Relaxed structures from a DFT study of V on Ru's site in Ru (P63/mmc)

They can include metastable forms and reference structures, such as a clean host or a free molecule. Learned potentials proposed many of the starting structures, and made any amorphous part.

A periodic cell (Ru215V), relaxed in r2SCAN:
216
Lattice="12.1703 -7.0265 0 0 -14.0531 0 0 0 -17.0541" pbc="T T T"
Ru 9.47 -19.51 -15.988
Ru 5.409 -17.174 -15.988
Ru 8.115 -17.177 -15.988
Ru 10.813 -17.183 -15.988
Ru 4.056 -14.833 -15.988
Ru 6.76 -14.835 -15.988
Ru 9.465 -14.832 -15.988
V 0 -12.492 -15.988
Ru 2.7 -12.484 -15.988
Ru 5.411 -12.492 -15.988
Ru 8.114 -12.492 -15.988
Ru 10.82 -12.492 -15.988
Ru 1.357 -10.157 -15.988
Ru 4.055 -10.15 -15.988
Ru 9.465 -10.151 -15.988
Ru 6.761 -10.147 -15.988
Ru 0 -7.809 -15.988
Ru 2.705 -7.806 -15.988
Ru 5.411 -7.809 -15.988
Ru 8.115 -7.807 -15.988
Ru 10.827 -7.808 -15.988
Ru 1.35 -5.466 -15.988
Ru 4.057 -5.465 -15.988
Ru 6.76 -5.465 -15.988
Ru 0 -3.121 -15.988
Ru 2.705 -3.124 -15.988
Ru 1.343 -0.781 -15.988
Ru 10.825 -20.295 -13.864
Ru 9.47 -17.959 -13.86
Ru 5.407 -15.613 -13.856
Ru 8.114 -15.615 -13.857
Ru 10.818 -15.615 -13.857
Ru 1.346 -13.268 -13.864
Ru 4.056 -13.272 -13.857
Ru 6.763 -13.273 -13.856
Ru 9.465 -13.27 -13.856
Ru 0 -10.938 -13.864
Ru 2.701 -10.932 -13.86
Ru 5.409 -10.93 -13.857
Ru 8.112 -10.931 -13.856
Ru 10.818 -10.93 -13.857
Ru 1.352 -8.589 -13.857
Ru 4.057 -8.588 -13.857
Ru 6.764 -8.587 -13.856
Ru 9.466 -8.588 -13.857
Ru 0 -6.248 -13.856
Ru 2.705 -6.244 -13.856
Ru 5.407 -6.246 -13.856
Ru 8.114 -6.246 -13.857
Ru 1.352 -3.903 -13.857
Ru 4.058 -3.905 -13.856
Ru 6.761 -3.904 -13.857
Ru 0 -1.557 -13.86
Ru 2.704 -1.561 -13.857
Ru 9.465 -19.515 -11.722
Ru 8.114 -17.176 -11.726
Ru 10.815 -17.177 -11.722
Ru 4.056 -14.833 -11.724
Ru 6.76 -14.834 -11.725
Ru 9.465 -14.833 -11.724
Ru 0 -12.492 -11.74
Ru 2.705 -12.488 -11.722
Ru 5.41 -12.491 -11.724
Ru 8.114 -12.492 -11.725
Ru 10.819 -12.492 -11.725
Ru 1.356 -10.151 -11.722
Ru 9.466 -10.15 -11.724
Ru 4.056 -10.15 -11.726
Ru 6.761 -10.148 -11.725
Ru 0 -7.809 -11.724
Ru 2.705 -7.807 -11.724
Ru 5.41 -7.808 -11.725
Ru 8.115 -7.807 -11.724
Ru 10.821 -7.809 -11.722
Ru 1.351 -5.466 -11.725
Ru 4.057 -5.465 -11.725
Ru 6.761 -5.465 -11.724
Ru 0 -3.122 -11.726
Ru 2.705 -3.124 -11.724
Ru 5.409 -3.122 -11.725
Ru 1.349 -0.783 -11.722
Ru 9.467 -17.958 -9.595
Ru 5.409 -15.614 -9.593
Ru 8.114 -15.615 -9.593
Ru 10.818 -15.614 -9.592
Ru 1.351 -13.272 -9.595
Ru 4.057 -13.272 -9.592
Ru 6.761 -13.273 -9.593
Ru 9.466 -13.272 -9.593
Ru 0 -10.931 -9.595
Ru 2.703 -10.931 -9.595
Ru 5.409 -10.93 -9.593
Ru 8.113 -10.93 -9.593
Ru 10.818 -10.93 -9.593
Ru 1.353 -8.587 -9.592
Ru 4.057 -8.588 -9.593
Ru 6.761 -8.588 -9.593
Ru 9.466 -8.589 -9.592
Ru 0 -6.246 -9.593
Ru 2.704 -6.246 -9.593
Ru 5.409 -6.246 -9.593
Ru 8.113 -6.246 -9.592
Ru 10.819 -6.245 -9.595
Ru 1.352 -3.904 -9.593
Ru 4.057 -3.904 -9.593
Ru 6.761 -3.904 -9.593
Ru 0 -1.56 -9.595
Ru 2.705 -1.562 -9.592
Ru 9.466 -19.517 -7.461
Ru 8.114 -17.176 -7.461
Ru 10.817 -17.177 -7.461
Ru 4.057 -14.834 -7.461
Ru 6.761 -14.834 -7.461
Ru 9.466 -14.834 -7.461
Ru 0 -12.492 -7.461
Ru 2.704 -12.49 -7.461
Ru 5.409 -12.492 -7.461
Ru 8.114 -12.492 -7.461
Ru 10.818 -12.492 -7.461
Ru 1.354 -10.15 -7.461
Ru 4.056 -10.15 -7.461
Ru 6.761 -10.149 -7.461
Ru 9.466 -10.149 -7.461
Ru 0 -7.807 -7.461
Ru 2.704 -7.807 -7.461
Ru 5.409 -7.807 -7.461
Ru 8.114 -7.807 -7.461
Ru 10.819 -7.808 -7.461
Ru 1.352 -5.465 -7.461
Ru 4.057 -5.465 -7.461
Ru 6.761 -5.465 -7.461
Ru 0 -3.122 -7.461
Ru 2.705 -3.123 -7.461
Ru 5.409 -3.123 -7.461
Ru 1.351 -0.781 -7.461
Ru 9.467 -17.958 -5.327
Ru 5.409 -15.614 -5.33
Ru 8.114 -15.615 -5.329
Ru 10.818 -15.614 -5.33
Ru 1.351 -13.272 -5.327
Ru 4.057 -13.272 -5.33
Ru 6.761 -13.273 -5.329
Ru 9.466 -13.272 -5.329
Ru 0 -10.931 -5.327
Ru 2.703 -10.931 -5.327
Ru 5.409 -10.93 -5.329
Ru 8.113 -10.93 -5.329
Ru 10.818 -10.93 -5.329
Ru 1.353 -8.587 -5.33
Ru 4.057 -8.588 -5.329
Ru 6.761 -8.588 -5.33
Ru 9.466 -8.589 -5.33
Ru 0 -6.246 -5.33
Ru 2.704 -6.246 -5.329
Ru 5.409 -6.246 -5.329
Ru 8.113 -6.246 -5.33
Ru 10.819 -6.245 -5.327
Ru 1.352 -3.904 -5.329
Ru 4.057 -3.904 -5.329
Ru 6.761 -3.904 -5.329
Ru 0 -1.56 -5.327
Ru 2.705 -1.562 -5.33
Ru 9.465 -19.515 -3.201
Ru 8.114 -17.176 -3.197
Ru 10.815 -17.177 -3.201
Ru 4.056 -14.833 -3.198
Ru 6.76 -14.834 -3.198
Ru 9.465 -14.833 -3.198
Ru 0 -12.492 -3.182
Ru 2.705 -12.488 -3.201
Ru 5.41 -12.491 -3.198
Ru 8.114 -12.492 -3.197
Ru 10.819 -12.492 -3.198
Ru 1.356 -10.151 -3.201
Ru 9.466 -10.15 -3.198
Ru 4.056 -10.15 -3.197
Ru 6.761 -10.148 -3.198
Ru 0 -7.809 -3.198
Ru 2.705 -7.807 -3.198
Ru 5.41 -7.808 -3.198
Ru 8.115 -7.807 -3.198
Ru 10.821 -7.809 -3.201
Ru 1.351 -5.466 -3.198
Ru 4.057 -5.465 -3.197
Ru 6.761 -5.465 -3.198
Ru 0 -3.122 -3.197
Ru 2.705 -3.124 -3.198
Ru 5.409 -3.122 -3.198
Ru 1.349 -0.783 -3.201
Ru 10.825 -20.295 -1.059
Ru 9.47 -17.959 -1.062
Ru 5.407 -15.613 -1.066
Ru 8.114 -15.615 -1.066
Ru 10.818 -15.615 -1.066
Ru 1.346 -13.268 -1.059
Ru 4.056 -13.272 -1.066
Ru 6.763 -13.273 -1.066
Ru 9.465 -13.27 -1.066
Ru 0 -10.938 -1.059
Ru 2.701 -10.932 -1.062
Ru 5.409 -10.93 -1.066
Ru 8.112 -10.931 -1.066
Ru 10.818 -10.93 -1.066
Ru 1.352 -8.589 -1.066
Ru 4.057 -8.588 -1.066
Ru 6.764 -8.587 -1.066
Ru 9.466 -8.588 -1.066
Ru 0 -6.248 -1.066
Ru 2.705 -6.244 -1.066
Ru 5.407 -6.246 -1.066
Ru 8.114 -6.246 -1.066
Ru 1.352 -3.903 -1.066
Ru 4.058 -3.905 -1.066
Ru 6.761 -3.904 -1.066
Ru 0 -1.557 -1.062
Ru 2.704 -1.561 -1.066
